Relaxed structures from a DFT study of these cases:
- a 2-atom W cluster on fluorinated α-Al2O3(0001), with 15.3 bridging F per nm²
- a single W adatom on fluorinated α-Al2O3(0001), with 15.3 bridging F per nm²
- a 3-atom W cluster on fluorinated α-Al2O3(0001), with 15.3 bridging F per nm²
- a 4-atom W cluster on fluorinated α-Al2O3(0001), with 15.3 bridging F per nm²
- a 5-atom W cluster on fluorinated α-Al2O3(0001), with 15.3 bridging F per nm²
- a 6-atom W cluster on fluorinated α-Al2O3(0001), with 15.3 bridging F per nm²

They can include metastable forms and reference structures, such as a clean host or a free molecule. Learned potentials proposed many of the starting structures, and made any amorphous part.

A slab (Al42F42O42W, net moment 6 μB), relaxed in r2SCAN+rVV10 with the first 28 atoms held:
127
Lattice="12.5758 0 0 -6.2879 10.891 0 0 0 24.8" pbc="T T F"
F 10.911 0.64 2
F 1.388 1.123 2
F 3.873 1.349 2
F 6.419 2.195 2
F 9.472 2.679 2
F -0.618 2.905 2
F 1.928 3.751 2
F 4.981 4.235 2
F 7.466 4.461 2
F -2.564 5.307 2
F 0.489 5.791 2
F 2.975 6.017 2
F 5.521 6.863 2
F -4.002 7.347 2
F -1.516 7.573 2
F 1.03 8.419 2
F 4.082 8.903 2
F 6.568 9.129 2
F -3.462 9.975 2
F -0.409 10.458 2
F 2.077 10.684 2
Al 5.39 1.037 2.824
Al 0.899 2.593 2.824
Al 8.984 4.149 2.824
Al 4.492 5.705 2.824
Al 0.001 7.261 2.824
Al -4.49 8.817 2.824
Al 3.594 10.373 2.824
Al 2.695 0.519 3.151
Al 10.78 2.075 3.151
Al 6.289 3.631 3.151
Al 1.797 5.186 3.151
Al -2.694 6.742 3.151
Al 5.391 8.298 3.151
Al 0.899 9.854 3.151
O 4.28 0.076 4.065
O 6.778 0.556 4.065
O 9.604 0.924 4.065
O -0.211 1.632 4.065
O 2.287 2.112 4.065
O 5.113 2.479 4.065
O 7.873 3.188 4.065
O 10.371 3.668 4.065
O 0.621 4.035 4.065
O 3.382 4.744 4.064
O 5.88 5.224 4.065
O 8.706 5.591 4.065
O -1.109 6.3 4.065
O 1.388 6.78 4.065
O 4.215 7.147 4.065
O 6.975 7.856 4.065
O -3.103 8.336 4.065
O -0.277 8.703 4.065
O 2.484 9.411 4.065
O 4.982 9.892 4.065
O -4.768 10.259 4.065
Al 0.001 0 4.881
Al 8.085 1.556 4.88
Al 3.594 3.112 4.88
Al -0.897 4.668 4.881
Al 7.187 6.223 4.88
Al 2.696 7.779 4.88
Al -1.796 9.335 4.88
Al 5.39 1.038 5.425
Al 0.899 2.594 5.425
Al 8.984 4.149 5.424
Al 4.492 5.705 5.425
Al 0.001 7.26 5.424
Al -4.491 8.816 5.425
Al 3.594 10.373 5.425
O 8.362 0.113 6.241
O 11.189 0.483 6.241
O 1.112 0.961 6.241
O 3.87 1.669 6.241
O 6.698 2.039 6.241
O 9.197 2.517 6.241
O -0.621 3.225 6.241
O 2.206 3.594 6.241
O 4.705 4.073 6.241
O 7.464 4.781 6.24
O -2.285 5.15 6.241
O 0.214 5.629 6.241
O 2.972 6.336 6.241
O 5.799 6.706 6.241
O 8.299 7.184 6.241
O -1.519 7.892 6.241
O 1.308 8.261 6.241
O 3.807 8.74 6.241
O 6.565 9.448 6.241
O -3.183 9.817 6.241
O -0.684 10.296 6.241
Al 2.694 0.519 7.161
Al 10.781 2.075 7.163
Al 6.29 3.632 7.161
Al 1.797 5.187 7.163
Al -2.694 6.742 7.163
Al 5.39 8.298 7.163
Al 0.9 9.853 7.161
Al 0.001 0 7.476
Al 8.086 1.557 7.474
Al 3.592 3.112 7.474
Al -0.897 4.668 7.476
Al 7.187 6.224 7.476
Al 2.696 7.779 7.476
Al -1.795 9.334 7.475
F 7.057 0.401 8.308
F 9.6 1.243 8.31
F -0.485 1.469 8.31
F 2.565 1.956 8.31
F 5.109 2.798 8.308
F 7.599 3.025 8.31
F -1.926 3.513 8.31
F 0.618 4.354 8.31
F 3.108 4.58 8.31
F 6.158 5.068 8.309
F 8.702 5.91 8.309
F -1.383 6.136 8.31
F 1.667 6.625 8.31
F 4.211 7.466 8.31
F 6.701 7.692 8.31
F -2.825 8.18 8.31
F -0.281 9.023 8.31
F 2.209 9.248 8.309
F 5.26 9.736 8.31
F -4.772 10.578 8.309
F -2.282 10.804 8.308
W 5.392 1.037 11.298

A slab (Al42F42O42W, net moment 6 μB), relaxed in r2SCAN+rVV10 with the first 28 atoms held:
127
Lattice="12.5758 0 0 -6.2879 10.891 0 0 0 24.8" pbc="T T F"
F 10.911 0.64 2
F 1.388 1.123 2
F 3.873 1.349 2
F 6.419 2.195 2
F 9.472 2.679 2
F -0.618 2.905 2
F 1.928 3.751 2
F 4.981 4.235 2
F 7.466 4.461 2
F -2.564 5.307 2
F 0.489 5.791 2
F 2.975 6.017 2
F 5.521 6.863 2
F -4.002 7.347 2
F -1.516 7.573 2
F 1.03 8.419 2
F 4.082 8.903 2
F 6.568 9.129 2
F -3.462 9.975 2
F -0.409 10.458 2
F 2.077 10.684 2
Al 5.39 1.037 2.824
Al 0.899 2.593 2.824
Al 8.984 4.149 2.824
Al 4.492 5.705 2.824
Al 0.001 7.261 2.824
Al -4.49 8.817 2.824
Al 3.594 10.373 2.824
Al 2.696 0.519 3.152
Al 10.78 2.075 3.152
Al 6.289 3.63 3.152
Al 1.797 5.186 3.152
Al -2.694 6.742 3.152
Al 5.391 8.298 3.152
Al 0.899 9.854 3.152
O 4.28 0.076 4.066
O 6.778 0.556 4.066
O 9.605 0.924 4.066
O -0.212 1.632 4.066
O 2.287 2.112 4.066
O 5.114 2.48 4.066
O 7.873 3.188 4.066
O 10.371 3.668 4.066
O 0.622 4.036 4.066
O 3.382 4.744 4.065
O 5.88 5.224 4.066
O 8.707 5.591 4.066
O -1.11 6.3 4.066
O 1.389 6.78 4.066
O 4.215 7.147 4.066
O 6.975 7.856 4.066
O -3.103 8.335 4.066
O -0.276 8.703 4.066
O 2.483 9.412 4.066
O 4.982 9.892 4.066
O -4.768 10.259 4.066
Al 0.001 0 4.881
Al 8.085 1.556 4.881
Al 3.594 3.112 4.88
Al -0.898 4.668 4.88
Al 7.187 6.224 4.881
Al 2.696 7.78 4.881
Al -1.796 9.335 4.881
Al 5.391 1.038 5.426
Al 0.899 2.594 5.425
Al 8.983 4.149 5.426
Al 4.493 5.705 5.425
Al 0.001 7.261 5.426
Al -4.491 8.816 5.425
Al 3.594 10.373 5.426
O 8.362 0.113 6.242
O 11.189 0.483 6.242
O 1.113 0.961 6.241
O 3.87 1.669 6.241
O 6.698 2.039 6.242
O 9.197 2.517 6.242
O -0.621 3.225 6.242
O 2.206 3.595 6.241
O 4.706 4.073 6.241
O 7.463 4.78 6.241
O -2.286 5.15 6.242
O 0.214 5.629 6.242
O 2.972 6.337 6.241
O 5.799 6.706 6.242
O 8.299 7.184 6.242
O -1.519 7.892 6.242
O 1.308 8.262 6.242
O 3.807 8.741 6.242
O 6.565 9.448 6.242
O -3.184 9.818 6.241
O -0.684 10.296 6.242
Al 2.696 0.517 7.16
Al 10.78 2.075 7.162
Al 6.29 3.631 7.163
Al 1.799 5.188 7.161
Al -2.694 6.743 7.163
Al 5.39 8.298 7.163
Al 0.899 9.854 7.163
Al 0.001 -0.001 7.476
Al 8.086 1.556 7.477
Al 3.596 3.113 7.475
Al -0.899 4.669 7.476
Al 7.187 6.224 7.477
Al 2.696 7.78 7.477
Al -1.795 9.336 7.477
F 7.057 0.401 8.311
F 9.601 1.243 8.31
F -0.485 1.469 8.31
F 2.565 1.957 8.308
F 5.109 2.798 8.31
F 7.6 3.025 8.31
F -1.925 3.513 8.311
F 0.618 4.354 8.308
F 3.108 4.581 8.31
F 6.158 5.069 8.31
F 8.702 5.91 8.31
F -1.383 6.137 8.311
F 1.667 6.624 8.31
F 4.21 7.466 8.31
F 6.701 7.692 8.31
F -2.825 8.181 8.31
F -0.281 9.022 8.311
F 2.21 9.248 8.311
F 5.26 9.736 8.311
F -4.772 10.579 8.311
F -2.282 10.805 8.31
W 0.968 2.694 11.304

A slab (Al42F42O42W, net moment 6 μB), relaxed in PBEsol with the first 28 atoms held:
127
Lattice="12.5758 0 0 -6.2879 10.891 0 0 0 24.8" pbc="T T F"
F 10.911 0.64 2
F 1.388 1.123 2
F 3.873 1.349 2
F 6.419 2.195 2
F 9.472 2.679 2
F -0.618 2.905 2
F 1.928 3.751 2
F 4.981 4.235 2
F 7.466 4.461 2
F -2.564 5.307 2
F 0.489 5.791 2
F 2.975 6.017 2
F 5.521 6.863 2
F -4.002 7.347 2
F -1.516 7.573 2
F 1.03 8.419 2
F 4.082 8.903 2
F 6.568 9.129 2
F -3.462 9.975 2
F -0.409 10.458 2
F 2.077 10.684 2
Al 5.39 1.037 2.824
Al 0.899 2.593 2.824
Al 8.984 4.149 2.824
Al 4.492 5.705 2.824
Al 0.001 7.261 2.824
Al -4.49 8.817 2.824
Al 3.594 10.373 2.824
Al 2.696 0.519 3.167
Al 10.78 2.075 3.167
Al 6.289 3.631 3.166
Al 1.797 5.186 3.166
Al -2.694 6.742 3.167
Al 5.391 8.298 3.166
Al 0.899 9.854 3.167
O 4.28 0.077 4.079
O 6.777 0.556 4.079
O 9.605 0.923 4.079
O -0.211 1.633 4.079
O 2.286 2.112 4.079
O 5.114 2.478 4.079
O 7.874 3.189 4.079
O 10.37 3.668 4.079
O 0.623 4.034 4.079
O 3.382 4.745 4.079
O 5.879 5.224 4.079
O 8.707 5.59 4.079
O -1.109 6.301 4.079
O 1.387 6.78 4.079
O 4.216 7.146 4.079
O 6.976 7.857 4.079
O -3.104 8.335 4.079
O -0.275 8.702 4.079
O 2.484 9.413 4.079
O 4.98 9.891 4.079
O -4.767 10.258 4.079
Al 0.001 0 4.903
Al 8.085 1.556 4.903
Al 3.594 3.112 4.903
Al -0.897 4.668 4.903
Al 7.187 6.223 4.903
Al 2.696 7.78 4.903
Al -1.796 9.335 4.903
Al 5.39 1.037 5.439
Al 0.899 2.593 5.439
Al 8.984 4.149 5.438
Al 4.492 5.705 5.439
Al 0.001 7.26 5.438
Al -4.491 8.816 5.439
Al 3.594 10.373 5.439
O 8.36 0.113 6.264
O 11.19 0.483 6.264
O 1.113 0.959 6.264
O 3.868 1.669 6.264
O 6.699 2.039 6.264
O 9.198 2.516 6.264
O -0.622 3.225 6.264
O 2.207 3.595 6.264
O 4.706 4.071 6.264
O 7.462 4.781 6.263
O -2.284 5.151 6.264
O 0.215 5.627 6.264
O 2.97 6.336 6.264
O 5.8 6.707 6.264
O 8.299 7.183 6.264
O -1.521 7.892 6.264
O 1.309 8.263 6.264
O 3.808 8.739 6.264
O 6.564 9.448 6.264
O -3.182 9.819 6.264
O -0.683 10.294 6.264
Al 2.695 0.519 7.19
Al 10.781 2.075 7.191
Al 6.29 3.631 7.19
Al 1.797 5.186 7.191
Al -2.694 6.742 7.191
Al 5.39 8.298 7.192
Al 0.9 9.853 7.19
Al 0.001 0 7.506
Al 8.086 1.557 7.505
Al 3.593 3.112 7.505
Al -0.897 4.668 7.506
Al 7.187 6.224 7.506
Al 2.696 7.779 7.506
Al -1.795 9.334 7.505
F 9.602 1.24 8.35
F 2.561 1.957 8.35
F 7.601 3.028 8.349
F 3.109 4.583 8.35
F 6.155 5.068 8.349
F -1.382 6.139 8.35
F -2.827 8.18 8.35
F -0.279 9.018 8.35
F 2.211 9.251 8.349
F -4.77 10.575 8.349
F 7.054 0.4 8.351
F -0.484 1.471 8.35
F 5.111 2.797 8.351
F -1.928 3.512 8.35
F 0.619 4.352 8.35
F 8.703 5.908 8.35
F 1.664 6.624 8.35
F 4.212 7.464 8.351
F 6.702 7.695 8.35
F 5.258 9.736 8.35
F -2.281 10.806 8.351
W 5.392 1.037 11.532

A slab (Al42F42O42W, net moment 6 μB), relaxed in rev-vdW-DF2 with the first 28 atoms held:
127
Lattice="12.5758 0 0 -6.2879 10.891 0 0 0 24.8" pbc="T T F"
F 10.911 0.64 2
F 1.388 1.123 2
F 3.873 1.349 2
F 6.419 2.195 2
F 9.472 2.679 2
F -0.618 2.905 2
F 1.928 3.751 2
F 4.981 4.235 2
F 7.466 4.461 2
F -2.564 5.307 2
F 0.489 5.791 2
F 2.975 6.017 2
F 5.521 6.863 2
F -4.002 7.347 2
F -1.516 7.573 2
F 1.03 8.419 2
F 4.082 8.903 2
F 6.568 9.129 2
F -3.462 9.975 2
F -0.409 10.458 2
F 2.077 10.684 2
Al 5.39 1.037 2.824
Al 0.899 2.593 2.824
Al 8.984 4.149 2.824
Al 4.492 5.705 2.824
Al 0.001 7.261 2.824
Al -4.49 8.817 2.824
Al 3.594 10.373 2.824
Al 2.695 0.519 3.175
Al 10.78 2.075 3.175
Al 6.289 3.631 3.175
Al 1.797 5.186 3.175
Al -2.694 6.742 3.175
Al 5.391 8.298 3.175
Al 0.899 9.854 3.175
O 4.28 0.076 4.09
O 6.778 0.556 4.089
O 9.605 0.924 4.089
O -0.212 1.632 4.089
O 2.287 2.112 4.09
O 5.113 2.48 4.089
O 7.873 3.188 4.089
O 10.371 3.668 4.089
O 0.622 4.036 4.089
O 3.381 4.744 4.089
O 5.88 5.223 4.09
O 8.707 5.591 4.089
O -1.11 6.3 4.089
O 1.388 6.779 4.089
O 4.215 7.147 4.089
O 6.975 7.856 4.089
O -3.103 8.335 4.089
O -0.276 8.703 4.089
O 2.483 9.412 4.09
O 4.981 9.891 4.089
O -4.767 10.259 4.089
Al 0.001 0 4.918
Al 8.085 1.556 4.917
Al 3.594 3.112 4.917
Al -0.897 4.668 4.918
Al 7.187 6.223 4.917
Al 2.696 7.779 4.917
Al -1.796 9.335 4.917
Al 5.39 1.038 5.456
Al 0.899 2.594 5.456
Al 8.984 4.149 5.456
Al 4.492 5.705 5.457
Al 0.001 7.26 5.456
Al -4.491 8.816 5.456
Al 3.594 10.373 5.456
O 8.36 0.112 6.285
O 11.189 0.485 6.285
O 1.114 0.96 6.285
O 3.868 1.668 6.286
O 6.698 2.041 6.285
O 9.199 2.516 6.285
O -0.623 3.224 6.285
O 2.206 3.597 6.285
O 4.707 4.071 6.285
O 7.462 4.78 6.285
O -2.285 5.152 6.285
O 0.216 5.627 6.285
O 2.97 6.336 6.286
O 5.8 6.708 6.285
O 8.3 7.183 6.285
O -1.521 7.891 6.285
O 1.308 8.264 6.285
O 3.809 8.739 6.285
O 6.563 9.447 6.285
O -3.183 9.82 6.285
O -0.682 10.295 6.285
Al 2.694 0.519 7.214
Al 10.781 2.075 7.217
Al 6.29 3.632 7.214
Al 1.797 5.187 7.216
Al -2.694 6.742 7.216
Al 5.39 8.298 7.216
Al 0.9 9.853 7.214
Al 0.001 0 7.536
Al 8.086 1.557 7.535
Al 3.592 3.112 7.535
Al -0.897 4.668 7.536
Al 7.187 6.224 7.536
Al 2.696 7.779 7.536
Al -1.795 9.334 7.535
F 7.042 0.405 8.377
F 9.604 1.228 8.379
F -0.474 1.479 8.379
F 2.551 1.96 8.379
F 5.113 2.784 8.377
F 7.61 3.036 8.379
F -1.941 3.517 8.379
F 0.621 4.34 8.379
F 3.119 4.591 8.379
F 6.144 5.072 8.378
F 8.705 5.895 8.379
F -1.373 6.147 8.379
F 1.652 6.629 8.379
F 4.214 7.451 8.379
F 6.712 7.703 8.379
F -2.839 8.184 8.379
F -0.277 9.008 8.379
F 2.22 9.259 8.378
F 5.245 9.74 8.379
F -4.768 10.563 8.378
F -2.271 10.815 8.377
W 5.392 1.037 11.367

A slab (Al42F42O42W2), relaxed in r2SCAN+rVV10 with the first 28 atoms held:
128
Lattice="12.5758 0 0 -6.2879 10.891 0 0 0 24.8" pbc="T T F"
F 10.911 0.64 2
F 1.388 1.123 2
F 3.873 1.349 2
F 6.419 2.195 2
F 9.472 2.679 2
F -0.618 2.905 2
F 1.928 3.751 2
F 4.981 4.235 2
F 7.466 4.461 2
F -2.564 5.307 2
F 0.489 5.791 2
F 2.975 6.017 2
F 5.521 6.863 2
F -4.002 7.347 2
F -1.516 7.573 2
F 1.03 8.419 2
F 4.082 8.903 2
F 6.568 9.129 2
F -3.462 9.975 2
F -0.409 10.458 2
F 2.077 10.684 2
Al 5.39 1.037 2.824
Al 0.899 2.593 2.824
Al 8.984 4.149 2.824
Al 4.492 5.705 2.824
Al 0.001 7.261 2.824
Al -4.49 8.817 2.824
Al 3.594 10.373 2.824
Al 2.696 0.518 3.153
Al 10.78 2.075 3.153
Al 6.289 3.63 3.152
Al 1.797 5.186 3.152
Al -2.694 6.742 3.153
Al 5.391 8.299 3.152
Al 0.899 9.854 3.152
O 4.28 0.075 4.065
O 6.778 0.556 4.065
O 9.604 0.924 4.066
O -0.211 1.632 4.066
O 2.287 2.112 4.066
O 5.114 2.479 4.065
O 7.872 3.189 4.067
O 10.371 3.667 4.066
O 0.623 4.036 4.066
O 3.381 4.744 4.065
O 5.88 5.224 4.066
O 8.706 5.591 4.066
O -1.11 6.3 4.066
O 1.389 6.779 4.066
O 4.215 7.147 4.066
O 6.975 7.857 4.066
O -3.103 8.335 4.065
O -0.275 8.703 4.066
O 2.483 9.412 4.066
O 4.981 9.891 4.066
O -4.767 10.259 4.065
Al 0.001 0 4.881
Al 8.085 1.556 4.881
Al 3.594 3.112 4.878
Al -0.898 4.668 4.88
Al 7.187 6.225 4.882
Al 2.696 7.78 4.879
Al -1.795 9.334 4.882
Al 5.389 1.034 5.424
Al 0.899 2.593 5.426
Al 8.983 4.15 5.427
Al 4.493 5.705 5.424
Al 0.001 7.261 5.425
Al -4.489 8.817 5.425
Al 3.594 10.374 5.426
O 8.36 0.113 6.24
O 11.188 0.484 6.241
O 1.113 0.961 6.241
O 3.871 1.667 6.242
O 6.696 2.035 6.239
O 9.197 2.518 6.241
O -0.621 3.225 6.241
O 2.206 3.595 6.242
O 4.705 4.07 6.236
O 7.46 4.781 6.242
O -2.283 5.151 6.239
O 0.216 5.629 6.241
O 2.973 6.335 6.242
O 5.799 6.706 6.24
O 8.301 7.185 6.24
O -1.518 7.892 6.241
O 1.308 8.262 6.241
O 3.808 8.739 6.242
O 6.565 9.45 6.237
O -3.183 9.818 6.24
O -0.684 10.296 6.241
Al 2.695 0.517 7.163
Al 10.78 2.075 7.164
Al 6.288 3.624 7.151
Al 1.797 5.187 7.16
Al -2.692 6.742 7.164
Al 5.393 8.301 7.156
Al 0.899 9.855 7.164
Al 0 0.001 7.477
Al 8.086 1.558 7.479
Al 3.592 3.108 7.472
Al -0.897 4.667 7.476
Al 7.194 6.228 7.48
Al 2.694 7.781 7.473
Al -1.796 9.335 7.477
F 7.053 0.404 8.307
F 9.599 1.246 8.312
F -0.485 1.469 8.309
F 2.566 1.956 8.31
F 5.107 2.799 8.306
F 7.593 3.029 8.304
F -1.924 3.513 8.31
F 0.62 4.356 8.309
F 3.114 4.58 8.312
F 6.128 5.077 8.291
F 8.706 5.906 8.306
F -1.378 6.137 8.308
F 1.674 6.623 8.313
F 4.211 7.461 8.312
F 6.702 7.7 8.3
F -2.823 8.179 8.31
F -0.281 9.022 8.309
F 2.212 9.248 8.309
F 5.255 9.736 8.304
F -4.774 10.577 8.308
F -2.28 10.805 8.307
W 5.267 5.704 10.977
W 6.929 5.804 12.267

A slab (Al42F42O42W2), relaxed in r2SCAN+rVV10 with the first 28 atoms held:
128
Lattice="12.5758 0 0 -6.2879 10.891 0 0 0 24.8" pbc="T T F"
F 10.911 0.64 2
F 1.388 1.123 2
F 3.873 1.349 2
F 6.419 2.195 2
F 9.472 2.679 2
F -0.618 2.905 2
F 1.928 3.751 2
F 4.981 4.235 2
F 7.466 4.461 2
F -2.564 5.307 2
F 0.489 5.791 2
F 2.975 6.017 2
F 5.521 6.863 2
F -4.002 7.347 2
F -1.516 7.573 2
F 1.03 8.419 2
F 4.082 8.903 2
F 6.568 9.129 2
F -3.462 9.975 2
F -0.409 10.458 2
F 2.077 10.684 2
Al 5.39 1.037 2.824
Al 0.899 2.593 2.824
Al 8.984 4.149 2.824
Al 4.492 5.705 2.824
Al 0.001 7.261 2.824
Al -4.49 8.817 2.824
Al 3.594 10.373 2.824
Al 2.695 0.518 3.152
Al 10.78 2.075 3.153
Al 6.289 3.631 3.152
Al 1.797 5.187 3.152
Al -2.694 6.742 3.153
Al 5.391 8.299 3.152
Al 0.899 9.854 3.152
O 4.28 0.075 4.066
O 6.778 0.555 4.065
O 9.604 0.924 4.065
O -0.211 1.633 4.066
O 2.287 2.112 4.066
O 5.114 2.479 4.065
O 7.872 3.189 4.067
O 10.371 3.668 4.066
O 0.623 4.035 4.066
O 3.381 4.744 4.065
O 5.88 5.223 4.066
O 8.706 5.591 4.066
O -1.11 6.3 4.066
O 1.389 6.78 4.065
O 4.215 7.147 4.066
O 6.974 7.857 4.066
O -3.103 8.335 4.065
O -0.276 8.703 4.066
O 2.483 9.412 4.066
O 4.981 9.891 4.066
O -4.767 10.26 4.065
Al 0.001 0 4.881
Al 8.085 1.556 4.88
Al 3.594 3.112 4.877
Al -0.897 4.668 4.881
Al 7.187 6.225 4.883
Al 2.696 7.78 4.882
Al -1.796 9.333 4.881
Al 5.389 1.034 5.423
Al 0.899 2.593 5.426
Al 8.984 4.151 5.426
Al 4.493 5.707 5.424
Al 0.002 7.261 5.426
Al -4.491 8.817 5.426
Al 3.594 10.373 5.426
O 8.36 0.114 6.241
O 11.188 0.485 6.241
O 1.114 0.961 6.241
O 3.87 1.668 6.241
O 6.696 2.035 6.238
O 9.196 2.518 6.241
O -0.621 3.225 6.241
O 2.207 3.596 6.241
O 4.705 4.071 6.238
O 7.462 4.781 6.243
O -2.284 5.152 6.239
O 0.215 5.629 6.241
O 2.972 6.335 6.241
O 5.8 6.706 6.242
O 8.301 7.184 6.239
O -1.518 7.892 6.241
O 1.308 8.262 6.242
O 3.807 8.741 6.24
O 6.564 9.451 6.237
O -3.184 9.818 6.241
O -0.684 10.295 6.241
Al 6.289 3.623 7.144
Al 2.695 0.517 7.163
Al 10.78 2.076 7.163
Al 1.797 5.189 7.161
Al -2.693 6.742 7.163
Al 5.391 8.301 7.162
Al 0.899 9.854 7.164
Al 0 0.002 7.476
Al 8.087 1.556 7.477
Al 3.591 3.109 7.47
Al -0.897 4.668 7.477
Al 7.191 6.232 7.483
Al 2.697 7.781 7.478
Al -1.796 9.335 7.477
F 7.055 0.404 8.308
F 9.6 1.244 8.31
F -0.485 1.469 8.31
F 2.567 1.957 8.312
F 5.107 2.803 8.309
F 7.591 3.027 8.306
F -1.924 3.513 8.31
F 0.619 4.355 8.309
F 3.116 4.58 8.311
F 6.137 5.069 8.299
F 8.704 5.907 8.307
F -1.378 6.139 8.307
F 1.67 6.623 8.311
F 4.213 7.462 8.305
F 6.711 7.71 8.294
F -2.824 8.18 8.31
F -0.281 9.021 8.309
F 2.21 9.249 8.309
F 5.255 9.741 8.306
F -4.774 10.577 8.309
F -2.281 10.804 8.309
W 5.42 5.301 11.029
W 6.494 6.785 12.065

A slab (Al42F42O42W2), relaxed in r2SCAN+rVV10 with the first 28 atoms held:
128
Lattice="12.5758 0 0 -6.2879 10.891 0 0 0 24.8" pbc="T T F"
F 10.911 0.64 2
F 1.388 1.123 2
F 3.873 1.349 2
F 6.419 2.195 2
F 9.472 2.679 2
F -0.618 2.905 2
F 1.928 3.751 2
F 4.981 4.235 2
F 7.466 4.461 2
F -2.564 5.307 2
F 0.489 5.791 2
F 2.975 6.017 2
F 5.521 6.863 2
F -4.002 7.347 2
F -1.516 7.573 2
F 1.03 8.419 2
F 4.082 8.903 2
F 6.568 9.129 2
F -3.462 9.975 2
F -0.409 10.458 2
F 2.077 10.684 2
Al 5.39 1.037 2.824
Al 0.899 2.593 2.824
Al 8.984 4.149 2.824
Al 4.492 5.705 2.824
Al 0.001 7.261 2.824
Al -4.49 8.817 2.824
Al 3.594 10.373 2.824
Al 2.696 0.519 3.152
Al 10.78 2.075 3.152
Al 6.289 3.63 3.153
Al 1.798 5.186 3.152
Al -2.694 6.742 3.153
Al 5.39 8.298 3.152
Al 0.899 9.854 3.153
O 4.279 0.076 4.065
O 6.778 0.556 4.066
O 9.605 0.924 4.066
O -0.211 1.632 4.065
O 2.287 2.112 4.066
O 5.113 2.48 4.065
O 7.874 3.188 4.067
O 10.372 3.667 4.066
O 0.623 4.036 4.065
O 3.381 4.744 4.066
O 5.88 5.224 4.066
O 8.707 5.592 4.066
O -1.11 6.299 4.065
O 1.388 6.779 4.066
O 4.215 7.148 4.066
O 6.975 7.856 4.066
O -3.103 8.336 4.066
O -0.276 8.703 4.065
O 2.483 9.412 4.066
O 4.981 9.891 4.065
O -4.768 10.259 4.066
Al 0.001 0 4.877
Al 8.084 1.555 4.884
Al 3.595 3.112 4.881
Al -0.897 4.668 4.88
Al 7.187 6.223 4.881
Al 2.695 7.779 4.881
Al -1.796 9.335 4.881
Al 5.39 1.037 5.426
Al 0.903 2.594 5.423
Al 8.982 4.149 5.426
Al 4.492 5.705 5.426
Al 0 7.261 5.426
Al -4.49 8.816 5.426
Al 3.592 10.373 5.424
O 8.361 0.114 6.242
O 11.191 0.482 6.237
O 1.113 0.962 6.242
O 3.871 1.669 6.242
O 6.696 2.04 6.24
O 9.197 2.516 6.245
O -0.618 3.225 6.238
O 2.207 3.595 6.241
O 4.705 4.074 6.241
O 7.462 4.782 6.24
O -2.286 5.148 6.242
O 0.214 5.628 6.242
O 2.972 6.337 6.242
O 5.798 6.707 6.241
O 8.298 7.185 6.242
O -1.521 7.89 6.241
O 1.308 8.262 6.241
O 3.808 8.742 6.242
O 6.564 9.448 6.242
O -3.185 9.817 6.242
O -0.687 10.294 6.238
Al 10.786 2.078 7.144
Al 2.698 0.519 7.163
Al 6.288 3.633 7.163
Al 1.797 5.187 7.163
Al -2.695 6.741 7.164
Al 5.389 8.297 7.161
Al 0.896 9.853 7.161
Al 0.005 -0.001 7.471
Al 8.076 1.557 7.485
Al 3.595 3.112 7.477
Al -0.899 4.668 7.478
Al 7.186 6.225 7.477
Al 2.694 7.78 7.477
Al -1.796 9.333 7.477
F 7.037 0.399 8.295
F 9.611 1.22 8.297
F -0.488 1.465 8.311
F 2.566 1.957 8.31
F 5.109 2.8 8.31
F 7.602 3.032 8.304
F -1.926 3.503 8.305
F 0.616 4.352 8.31
F 3.107 4.58 8.31
F 6.155 5.072 8.309
F 8.7 5.91 8.31
F -1.385 6.134 8.312
F 1.666 6.625 8.31
F 4.209 7.47 8.312
F 6.699 7.695 8.309
F -2.826 8.18 8.31
F -0.281 9.016 8.306
F 2.212 9.252 8.309
F 5.258 9.742 8.313
F -4.773 10.579 8.311
F -2.281 10.803 8.31
W 9.661 0.608 11.045
W 7.935 1.279 12.046
